Relaxed surfaces of LaPd3S4 (Pm-3n)

Miller indices refer to the conventional cell with roughly a = 6.8 Å. A slab's termination, or an adsorbate's site, needn't be the most stable one. Unless it was free, the lattice is the bulk crystal's, which may come from another functional.

A (211) slab (6 La, 18 Pd and 24 S atoms), relaxed in RPBE:
48
Lattice="9.6937 0 0 0 11.8723 0 0 0 24.035" pbc="T T F"
S 2.529 3.038 7.995
S 7.164 8.974 7.995
Pd 3.769 4.827 8.885
Pd 5.925 10.763 8.885
S 4.811 0.987 9.068
S 4.882 6.923 9.068
S 9.691 1.004 9.235
S 0.003 6.94 9.235
Pd 2.451 1.044 9.316
La 0.187 3.941 9.341
Pd 7.242 6.98 9.316
La 9.506 9.877 9.341
Pd 5.822 2.954 9.897
Pd 3.872 8.89 9.897
S 7.264 4.841 10.469
S 2.429 10.777 10.469
S 2.392 5.011 10.762
S 7.301 10.947 10.762
Pd 8.519 1.013 11.402
Pd 1.175 6.949 11.402
La 4.847 0 12.017
S 0.019 2.968 12.017
Pd 2.441 2.968 12.017
S 4.817 2.968 12.017
La 4.847 5.936 12.017
S 4.877 8.904 12.017
Pd 7.253 8.904 12.017
S 9.675 8.904 12.017
Pd 8.519 4.923 12.633
Pd 1.175 10.859 12.633
S 2.392 0.926 13.273
S 7.301 6.862 13.273
S 7.264 1.095 13.566
S 2.429 7.031 13.566
Pd 5.822 2.982 14.138
Pd 3.872 8.918 14.138
La 0.187 1.995 14.694
Pd 2.451 4.893 14.719
La 9.506 7.931 14.694
Pd 7.242 10.829 14.719
S 9.691 4.932 14.8
S 0.003 10.868 14.8
S 4.811 4.949 14.967
S 4.882 10.885 14.967
Pd 3.769 1.109 15.15
Pd 5.925 7.046 15.15
S 2.529 2.898 16.04
S 7.164 8.834 16.04

A (211) slab with O added as an adsorbate (6 La, 1 O, 18 Pd and 24 S atoms), relaxed in RPBE with the first 30 atoms held:
49
Lattice="9.6937 0 0 0 11.8723 0 0 0 24.035" pbc="T T F"
S 2.529 3.038 6.745
S 7.164 8.974 6.745
Pd 3.769 4.827 7.635
Pd 5.925 10.763 7.635
S 4.811 0.987 7.818
S 4.882 6.923 7.818
S 9.691 1.004 7.985
S 0.003 6.94 7.985
Pd 2.451 1.044 8.066
La 0.187 3.941 8.091
Pd 7.242 6.98 8.066
La 9.506 9.877 8.091
Pd 5.822 2.954 8.647
Pd 3.872 8.89 8.647
S 7.264 4.841 9.219
S 2.429 10.777 9.219
S 2.392 5.011 9.512
S 7.301 10.947 9.512
Pd 8.519 1.013 10.152
Pd 1.175 6.949 10.152
La 4.847 0 10.767
S 0.019 2.968 10.767
Pd 2.441 2.968 10.767
S 4.817 2.968 10.767
La 4.847 5.936 10.767
S 4.877 8.904 10.767
Pd 7.253 8.904 10.767
S 9.675 8.904 10.767
Pd 8.519 4.923 11.383
Pd 1.175 10.859 11.383
S 2.393 0.925 12.024
S 7.305 6.876 12.042
S 7.255 1.091 12.311
S 2.417 7.022 12.314
Pd 5.822 2.986 12.887
Pd 3.821 8.925 12.873
La 0.177 1.975 13.44
Pd 2.442 4.876 13.465
S 9.682 4.898 13.542
La 9.544 7.89 13.504
Pd 7.249 10.808 13.491
S 0 10.863 13.541
S 4.799 4.957 13.698
S 4.868 10.868 13.7
Pd 3.754 1.099 13.917
Pd 5.874 7.106 13.912
S 2.524 2.89 14.786
S 6.957 8.929 14.903
O 8.362 8.35 15.451

A (211) slab with CO added as an adsorbate (1 C, 6 La, 1 O, 18 Pd and 24 S atoms), relaxed in RPBE with the first 30 atoms held:
50
Lattice="9.6937 0 0 0 11.8723 0 0 0 24.035" pbc="T T F"
S 2.529 3.038 6.745
S 7.164 8.974 6.745
Pd 3.769 4.827 7.635
Pd 5.925 10.763 7.635
S 4.811 0.987 7.818
S 4.882 6.923 7.818
S 9.691 1.004 7.985
S 0.003 6.94 7.985
Pd 2.451 1.044 8.066
La 0.187 3.941 8.091
Pd 7.242 6.98 8.066
La 9.506 9.877 8.091
Pd 5.822 2.954 8.647
Pd 3.872 8.89 8.647
S 7.264 4.841 9.219
S 2.429 10.777 9.219
S 2.392 5.011 9.512
S 7.301 10.947 9.512
Pd 8.519 1.013 10.152
Pd 1.175 6.949 10.152
La 4.847 0 10.767
S 0.019 2.968 10.767
Pd 2.441 2.968 10.767
S 4.817 2.968 10.767
La 4.847 5.936 10.767
S 4.877 8.904 10.767
Pd 7.253 8.904 10.767
S 9.675 8.904 10.767
Pd 8.519 4.923 11.383
Pd 1.175 10.859 11.383
S 2.391 0.93 12.03
S 7.319 6.849 12.057
S 7.265 1.107 12.299
S 2.399 7 12.287
Pd 5.833 2.998 12.875
Pd 3.836 8.885 13.014
La 0.177 1.983 13.45
Pd 2.418 4.88 13.45
S 9.664 4.918 13.544
La 9.509 7.927 13.462
Pd 7.266 10.869 13.494
S 0.016 10.874 13.553
S 4.78 4.955 13.676
S 4.895 10.966 13.655
Pd 3.754 1.158 13.913
Pd 5.84 7.143 13.969
S 2.496 2.919 14.805
C 4.229 7.95 14.859
S 7.255 8.907 14.853
O 3.587 8.001 15.839

A (211) slab with CO added as an adsorbate (1 C, 6 La, 1 O, 18 Pd and 24 S atoms), relaxed in RPBE with the first 30 atoms held:
50
Lattice="9.6937 0 0 0 11.8723 0 0 0 24.035" pbc="T T F"
S 2.529 3.038 6.745
S 7.164 8.974 6.745
Pd 3.769 4.827 7.635
Pd 5.925 10.763 7.635
S 4.811 0.987 7.818
S 4.882 6.923 7.818
S 9.691 1.004 7.985
S 0.003 6.94 7.985
Pd 2.451 1.044 8.066
La 0.187 3.941 8.091
Pd 7.242 6.98 8.066
La 9.506 9.877 8.091
Pd 5.822 2.954 8.647
Pd 3.872 8.89 8.647
S 7.264 4.841 9.219
S 2.429 10.777 9.219
S 2.392 5.011 9.512
S 7.301 10.947 9.512
Pd 8.519 1.013 10.152
Pd 1.175 6.949 10.152
La 4.847 0 10.767
S 0.019 2.968 10.767
Pd 2.441 2.968 10.767
S 4.817 2.968 10.767
La 4.847 5.936 10.767
S 4.877 8.904 10.767
Pd 7.253 8.904 10.767
S 9.675 8.904 10.767
Pd 8.519 4.923 11.383
Pd 1.175 10.859 11.383
S 2.392 0.924 12.023
S 7.272 6.881 12.097
S 7.28 1.06 12.297
S 2.435 7.04 12.301
Pd 3.798 8.987 12.838
Pd 5.864 2.93 12.868
La 0.19 1.985 13.444
La 9.546 7.933 13.429
S 0.001 4.926 13.54
Pd 2.446 4.895 13.464
Pd 7.271 10.83 13.483
S 4.825 4.906 13.621
S 0.021 10.874 13.559
S 4.888 10.899 13.703
Pd 3.766 1.117 13.905
Pd 5.977 7.041 14.125
S 2.518 2.907 14.789
S 7.335 8.912 14.906
C 4.98 7.213 15.752
O 4.388 7.343 16.727
